Relaxed surfaces of HgGa2S4 (I-4)

Miller indices refer to the conventional cell with roughly a = 5.5 Å, c = 10.2 Å. A slab's termination, or an adsorbate's site, needn't be the most stable one. Unless it was free, the lattice is the bulk crystal's, which may come from another functional.

A (101) slab (6 Ga, 3 Hg and 12 S atoms), relaxed in r2SCAN with the first 7 atoms held:
21
Lattice="5.5862 0 0 -2.7931 5.8424 0 0 0 27.5019" pbc="T T F"
S 1.268 5.123 11.976
Hg 2.793 3.172 12.629
S 1.287 1.211 13.298
Ga 0 5.425 13.855
S -1.268 3.683 14.622
Ga 0 1.837 15.082
S 1.506 5.841 15.525
S 3.798 1.754 6.96
Hg -0.128 0.599 8.167
S 1.345 3.947 8.402
Ga 2.819 2.294 8.868
S 1.604 0.524 9.84
Ga 0.015 4.438 10.123
S 4.282 2.663 10.655
S 1.191 2.457 16.97
Hg 2.798 0.606 17.422
S -1.426 4.372 18.213
Ga -0.024 2.655 18.897
Ga 2.437 4.771 19.509
S 4.243 0.93 19.619
S 1.366 3.2 20.578

A (100) slab (8 Ga, 4 Hg and 16 S atoms), relaxed in r2SCAN:
28
Lattice="5.5862 0 0 0 10.263 0 0 0 25.5309" pbc="T T F"
S 3.813 1.097 6.973
S 1.38 3.857 7.258
Ga 2.832 2.523 8.344
Hg 5.474 0.725 8.59
Ga 0.328 4.709 8.95
S 4.175 3.728 9.859
S 1.258 6.528 9.859
S 1.628 1.423 10.079
S 4.156 8.864 10.053
Ga 2.811 10.149 11.319
Ga 5.552 7.703 11.377
Hg 2.793 5.218 11.483
S 4.023 1.384 12.602
S 1.512 8.828 12.649
S 1.281 3.696 12.882
S 4.357 6.516 12.929
Hg 0 0.086 14.048
Ga 2.827 2.572 14.154
Ga 5.568 5.017 14.212
S 4.223 3.733 15.478
S 1.165 6.554 15.452
S 1.535 1.397 15.672
S 4.204 8.859 15.672
Ga 2.466 9.841 16.581
Hg 2.906 5.856 16.941
Ga 5.547 7.654 17.187
S 1.413 8.989 18.273
S 4.567 6.229 18.558

A (101) slab (6 Ga, 3 Hg and 12 S atoms), relaxed in r2SCAN with the first 9 atoms held:
21
Lattice="5.5862 0 0 -2.7931 5.8424 0 0 0 28.1899" pbc="T T F"
Hg 2.793 3.172 11.307
S 1.287 1.211 11.976
Ga 0 5.425 12.534
S -1.268 3.683 13.3
Ga 0 1.837 13.76
S 1.506 5.841 14.204
S 1.268 2.452 15.561
Hg 2.793 0.501 16.213
S -1.506 4.383 16.883
S 1.464 3.931 7.195
S 1.45 0.333 8.139
Ga 2.477 2.249 8.152
Ga -0.013 4.501 8.777
S 4.352 2.575 9.375
S 1.24 5.088 10.692
Ga -0.012 2.71 17.378
S 4.295 1.021 18.249
Ga 2.838 5.056 18.69
S 1.527 3.139 19.106
Hg -0.122 4.317 20.3
S -2.007 5.539 20.782

A (102) slab (12 Ga, 6 Hg and 24 S atoms), relaxed in r2SCAN with the first 14 atoms held:
42
Lattice="5.5862 0 0 0 15.1707 0 0 0 23.9239" pbc="T T F"
S 1.506 3.004 10.849
Ga 2.793 4.886 11.024
Ga 2.793 8.679 11.024
S 1.287 10.4 11.023
Hg 2.793 12.471 11.024
S 1.268 14.529 11.037
S 1.525 6.782 11.185
S 4.299 8.532 12.739
S 4.08 0.757 12.913
Hg 0 2.829 12.913
S 4.061 4.886 12.927
Ga 0 10.414 12.913
Ga 0 14.207 12.913
S 4.318 12.311 13.075
S 1.925 10.952 6.501
S 1.276 7.425 6.789
S 0.964 3.28 7.048
S 1.406 14.509 7.286
Ga 2.425 9.076 7.578
Ga 2.613 12.682 7.606
Hg 2.69 1.903 7.84
Hg 0.29 6.734 8.869
S 4.38 12.557 8.968
Ga 0.049 3.193 9.076
S 4.109 4.904 9.143
Ga 0.04 14.499 9.105
S 4 9.014 9.154
S 4.387 1.226 9.385
S 1.361 6.239 14.663
Hg 2.696 8.344 14.691
S 1.387 14.042 14.679
Ga 2.769 0.653 14.83
Ga 2.829 4.372 14.795
S 1.301 10.473 14.84
S 1.482 2.607 14.97
Ga 5.252 6.232 16.047
Ga 5.35 10.133 16.406
S 4.125 4.494 16.637
S 3.982 0.78 16.698
S 4.361 8.151 16.816
Hg 4.492 13.705 16.917
S 4.512 11.511 17.801

A (103) slab (8 Ga, 4 Hg and 16 S atoms), relaxed in r2SCAN with the first 11 atoms held:
28
Lattice="5.5862 0 0 -2.7931 9.8257 0 0 0 25.2933" pbc="T T F"
Ga 2.793 2.978 10.521
S 1.525 4.808 11.044
Ga 2.793 6.7 11.25
S 1.287 8.389 11.58
Hg 0 0.596 11.979
S 4.061 2.612 12.389
S -1.287 6.226 12.905
Ga 0 8.04 13.438
S 1.525 0.044 13.961
Ga 2.793 1.936 14.168
S 1.287 3.625 14.498
S 1.214 6.255 6.826
S 1.826 9.788 7.285
Ga 2.378 7.727 7.917
Ga -0.196 1.45 8.656
S 4.16 3.314 8.67
Hg 0.335 5.287 8.855
S -1.615 7.355 9.428
S 1.585 1.098 9.941
Hg 2.831 5.512 14.946
S 1.312 7.678 15.283
S 4.197 1.479 15.865
Ga -0.002 3.176 16.39
Ga -0.181 7.104 16.842
S -1.222 5.131 16.913
Hg 1.829 0.739 18.034
S 1.226 2.979 18.221
S -0.841 8.269 18.521
